Relaxed crystal structures

ScCo2Si2 (I4/mmm), relaxed in PBE:
{"group": "I4/mmm", "cell": {"a": 3.769, "c": 9.618}, "sites": [["Sc", "2a", 0, 0, 0], ["Co", "4d", 0, 0.5, 0.25], ["Si", "4e", 0, 0, 0.3762]]}

ZrCo2Si2 (I4/mmm), relaxed in PBE:
{"group": "I4/mmm", "cell": {"a": 3.743, "c": 9.669}, "sites": [["Zr", "2a", 0, 0, 0], ["Co", "4d", 0, 0.5, 0.25], ["Si", "4e", 0, 0, 0.378]]}
